Relaxed structures: F-43m ZnTe(110) on Pmn21 Cu2ZnSiS4(010)

5 cells of ZnTe(110) on 3 of Cu2ZnSiS4(010), with [001] along [001]; the film is strained by +1.6% and +0.2% in the plane and −0.3% along its normal. The learned potential PET-MAD placed the film on the substrate, for up to three pairs of terminations. DFT then relaxed up to 6 Å on each side of the interface, with the rest of the substrate held and the rest of the film rigid, and the same atoms of each slab alone.

The interface (36 Cu, 72 S, 18 Si, 45 Te and 63 Zn atoms), relaxed in r2SCAN+rVV10:
234
Lattice="6.0986 0 0 0 21.849 0 0 0 50.4" pbc="T T F"
S 0.712 1.728 6.884
S 0.714 5.562 6.883
S 0.712 9.011 6.884
S 0.714 12.845 6.883
S 0.712 16.294 6.884
S 0.714 20.128 6.883
Cu 2.787 1.819 7.574
Cu 2.786 5.462 7.577
Cu 2.787 9.102 7.574
Cu 2.786 12.744 7.577
Cu 2.787 16.384 7.574
Cu 2.786 20.027 7.577
S 4.014 0 7.903
S 4.014 7.283 7.903
S 4.014 14.566 7.903
Si 0.075 0.003 7.968
Si 0.075 7.286 7.968
Si 0.075 14.569 7.968
Zn 0.134 3.647 8.106
Zn 0.134 10.93 8.106
Zn 0.134 18.213 8.106
S 3.852 3.641 8.245
S 3.852 10.924 8.245
S 3.852 18.207 8.245
S 0.755 0.004 10.018
S 0.755 7.287 10.018
S 0.755 14.57 10.018
Zn 3.095 0.002 10.063
Zn 3.095 7.285 10.063
Zn 3.095 14.568 10.063
Si 3.098 3.643 10.246
Si 3.098 10.926 10.246
Si 3.098 18.209 10.246
S 0.959 3.643 10.287
S 0.959 10.926 10.287
S 0.959 18.209 10.287
Cu 6.093 1.79 11.202
Cu 6.092 5.499 11.2
Cu 6.093 9.073 11.202
Cu 6.092 12.782 11.2
Cu 6.093 16.356 11.202
Cu 6.092 20.065 11.2
S 3.828 1.901 11.265
S 3.828 5.387 11.263
S 3.828 9.184 11.265
S 3.828 12.67 11.263
S 3.828 16.468 11.265
S 3.828 19.953 11.263
S 0.771 1.729 13.363
Cu 3.031 1.84 13.406
Cu 3.031 5.443 13.406
S 0.771 5.554 13.363
S 0.771 9.012 13.363
Cu 3.031 9.123 13.406
Cu 3.031 12.726 13.406
S 0.771 12.837 13.363
S 0.771 16.295 13.363
Cu 3.031 16.406 13.406
Cu 3.031 20.009 13.406
S 0.771 20.12 13.363
S 4.003 0 14.345
S 4.003 7.283 14.345
S 4.003 14.566 14.345
Si 0.045 0 14.409
Si 0.045 7.283 14.409
Si 0.045 14.566 14.409
Zn 0.037 3.641 14.528
Zn 0.037 10.924 14.528
Zn 0.037 18.207 14.528
S 3.802 3.641 14.576
S 3.802 10.924 14.576
S 3.802 18.207 14.576
S 0.752 0 16.423
S 0.752 7.283 16.423
S 0.752 14.566 16.423
Zn 3.087 0 16.471
Zn 3.087 7.283 16.471
Zn 3.087 14.566 16.471
Si 3.094 3.641 16.59
Si 3.094 10.924 16.59
Si 3.094 18.207 16.59
S 0.954 3.641 16.654
S 0.954 10.924 16.654
S 0.954 18.207 16.654
Cu 6.08 1.802 17.593
S 3.82 1.912 17.637
S 3.82 5.37 17.637
Cu 6.08 5.481 17.593
Cu 6.08 9.085 17.593
S 3.82 9.195 17.637
S 3.82 12.653 17.637
Cu 6.08 12.764 17.593
Cu 6.08 16.368 17.593
S 3.82 16.478 17.637
S 3.82 19.936 17.637
Cu 6.08 20.047 17.593
S 0.783 1.715 19.724
S 0.798 5.552 19.741
S 0.796 9.008 19.744
S 0.776 12.863 19.744
S 0.792 16.279 19.703
S 0.797 20.133 19.696
Cu 3.042 1.798 19.793
Cu 3.057 5.419 19.802
Cu 3.055 9.136 19.801
Cu 3.036 12.77 19.793
Cu 3.056 16.404 19.808
Cu 3.062 20.001 19.81
S 4.031 7.278 20.687
Si 0.071 7.279 20.806
Si 0.053 14.583 20.802
S 4.001 14.578 20.809
Zn 0.062 18.205 20.762
Si 0.06 21.843 20.767
S 4.01 21.835 20.797
Zn 0.066 3.645 20.888
S 3.836 3.603 20.945
Zn 0.063 10.921 20.89
S 3.833 10.958 20.934
S 3.84 18.202 21.021
S 0.783 7.271 22.821
Zn 3.133 7.281 22.819
S 0.745 14.642 22.82
S 0.766 21.823 22.776
Zn 3.115 0.096 22.946
S 0.975 18.218 22.866
S 0.997 3.53 22.986
Si 3.147 3.706 22.967
Si 3.147 10.857 22.956
S 0.996 11.021 22.988
Zn 3.094 14.457 22.954
Si 3.102 18.195 23.029
Cu 5.96 19.972 23.755
Cu 0.01 5.389 23.873
Cu 0.014 9.156 23.864
Cu 6.002 16.525 23.939
Cu 6.071 1.742 24.044
S 3.863 5.409 24.001
S 3.868 9.155 23.988
Cu 6.071 12.818 24.02
S 3.76 19.955 24.148
S 3.825 2.021 24.163
S 3.828 12.531 24.155
S 3.76 16.439 24.152
Te 0.951 0.623 26.214
Te 1.048 5.004 26.243
Te 1.065 9.428 26.234
Te 0.975 13.799 26.229
Te 0.764 18.099 26.246
Zn 2.502 2.738 26.29
Zn 2.515 11.693 26.307
Zn 2.399 16.065 26.278
Zn 2.364 20.191 26.257
Zn 2.267 7.211 26.766
Te 4.033 15.942 28.347
Te 4.015 20.299 28.328
Zn 5.569 0.609 28.375
Te 4.107 2.81 28.357
Zn 5.639 4.958 28.365
Te 4.214 7.206 28.427
Zn 5.653 9.446 28.356
Te 4.127 11.597 28.361
Zn 5.592 13.795 28.384
Zn 5.52 18.122 28.469
Te 1.02 0.641 30.511
Zn 2.545 2.818 30.499
Te 1.056 5.01 30.525
Zn 2.561 7.201 30.509
Te 1.059 9.392 30.524
Zn 2.553 11.579 30.496
Te 1.03 13.757 30.521
Zn 2.523 15.936 30.516
Te 1.028 18.127 30.538
Zn 2.525 20.317 30.513
Zn 5.589 0.645 32.653
Te 4.082 2.83 32.652
Zn 5.589 5.014 32.653
Te 4.082 7.2 32.652
Zn 5.589 9.384 32.653
Te 4.082 11.57 32.652
Zn 5.589 13.754 32.653
Te 4.082 15.94 32.652
Zn 5.589 18.124 32.653
Te 4.082 20.31 32.652
Te 1.033 0.646 34.797
Zn 2.54 2.829 34.797
Te 1.033 5.015 34.797
Zn 2.54 7.199 34.797
Te 1.033 9.385 34.797
Zn 2.54 11.569 34.797
Te 1.033 13.755 34.797
Zn 2.54 15.939 34.797
Te 1.033 18.125 34.797
Zn 2.54 20.309 34.797
Zn 5.589 0.645 36.942
Te 4.082 2.83 36.941
Zn 5.589 5.014 36.942
Te 4.082 7.2 36.941
Zn 5.589 9.384 36.942
Te 4.082 11.57 36.941
Zn 5.589 13.754 36.942
Te 4.082 15.94 36.941
Zn 5.589 18.124 36.942
Te 4.082 20.31 36.941
Te 1.019 0.652 39.097
Zn 2.529 2.836 39.058
Te 1.019 5.022 39.097
Zn 2.529 7.205 39.058
Te 1.019 9.392 39.097
Zn 2.529 11.575 39.058
Te 1.019 13.761 39.097
Zn 2.529 15.945 39.058
Te 1.019 18.131 39.097
Zn 2.529 20.315 39.058
Te 4.088 2.843 41.198
Te 4.088 7.213 41.198
Te 4.088 11.583 41.198
Te 4.088 15.952 41.198
Te 4.088 20.322 41.198
Zn 5.601 0.658 41.291
Zn 5.601 5.027 41.291
Zn 5.601 9.397 41.291
Zn 5.601 13.767 41.291
Zn 5.601 18.137 41.291
Zn 2.073 2.843 42.824
Zn 2.073 7.213 42.824
Zn 2.073 11.583 42.824
Zn 2.073 15.953 42.824
Zn 2.073 20.322 42.824
Te 0.873 0.659 43.535
Te 0.873 5.029 43.535
Te 0.873 9.399 43.535
Te 0.873 13.768 43.535
Te 0.873 18.138 43.535

The strained slab of F-43m ZnTe(110) alone (45 Te and 45 Zn atoms), relaxed in r2SCAN+rVV10:
90
Lattice="6.0986 0 0 0 21.849 0 0 0 30.72" pbc="T T F"
Te 0.877 0.65 6.623
Te 0.876 5.023 6.621
Te 0.878 9.391 6.625
Te 0.878 13.758 6.625
Te 0.878 18.128 6.623
Zn 2.074 2.836 7.337
Zn 2.075 7.206 7.333
Zn 2.077 11.574 7.332
Zn 2.076 15.943 7.334
Zn 2.075 20.313 7.336
Zn 5.604 0.649 8.868
Zn 5.605 5.02 8.867
Zn 5.605 9.389 8.868
Zn 5.604 13.758 8.868
Zn 5.604 18.128 8.868
Te 4.092 2.835 8.961
Te 4.092 7.205 8.96
Te 4.091 11.574 8.96
Te 4.092 15.944 8.96
Te 4.092 20.314 8.961
Te 1.021 0.644 11.061
Zn 2.531 2.828 11.1
Te 1.021 5.014 11.061
Zn 2.532 7.197 11.099
Te 1.022 9.383 11.061
Zn 2.532 11.567 11.1
Te 1.021 13.753 11.061
Zn 2.532 15.937 11.1
Te 1.021 18.123 11.062
Zn 2.531 20.307 11.1
Zn 5.594 0.636 13.217
Te 4.087 2.822 13.216
Zn 5.594 5.006 13.217
Te 4.087 7.192 13.216
Zn 5.594 9.376 13.217
Te 4.087 11.562 13.216
Zn 5.594 13.746 13.217
Te 4.087 15.932 13.216
Zn 5.594 18.116 13.217
Te 4.087 20.301 13.216
Te 1.038 0.637 15.36
Zn 2.545 2.821 15.361
Te 1.038 5.007 15.36
Zn 2.545 7.191 15.361
Te 1.038 9.377 15.36
Zn 2.545 11.561 15.361
Te 1.038 13.747 15.36
Zn 2.545 15.931 15.361
Te 1.038 18.117 15.36
Zn 2.545 20.3 15.361
Zn 5.594 0.636 17.506
Te 4.087 2.822 17.505
Zn 5.594 5.006 17.506
Te 4.087 7.192 17.505
Zn 5.594 9.376 17.506
Te 4.087 11.562 17.505
Zn 5.594 13.746 17.506
Te 4.087 15.932 17.505
Zn 5.594 18.116 17.506
Te 4.087 20.301 17.505
Zn 2.534 2.827 19.621
Zn 2.534 7.197 19.621
Zn 2.534 11.567 19.621
Zn 2.534 15.937 19.621
Zn 2.534 20.307 19.621
Te 1.024 0.644 19.66
Te 1.024 5.014 19.66
Te 1.024 9.383 19.66
Te 1.024 13.753 19.66
Te 1.024 18.123 19.66
Te 4.093 2.835 21.762
Te 4.093 7.205 21.762
Te 4.093 11.575 21.762
Te 4.093 15.944 21.762
Te 4.093 20.314 21.762
Zn 5.606 0.649 21.855
Zn 5.606 5.019 21.855
Zn 5.606 9.389 21.855
Zn 5.606 13.759 21.855
Zn 5.606 18.129 21.855
Zn 2.079 2.835 23.387
Zn 2.079 7.205 23.387
Zn 2.079 11.575 23.387
Zn 2.079 15.944 23.387
Zn 2.079 20.314 23.387
Te 0.878 0.651 24.099
Te 0.878 5.021 24.099
Te 0.878 9.39 24.099
Te 0.878 13.76 24.099
Te 0.878 18.13 24.099
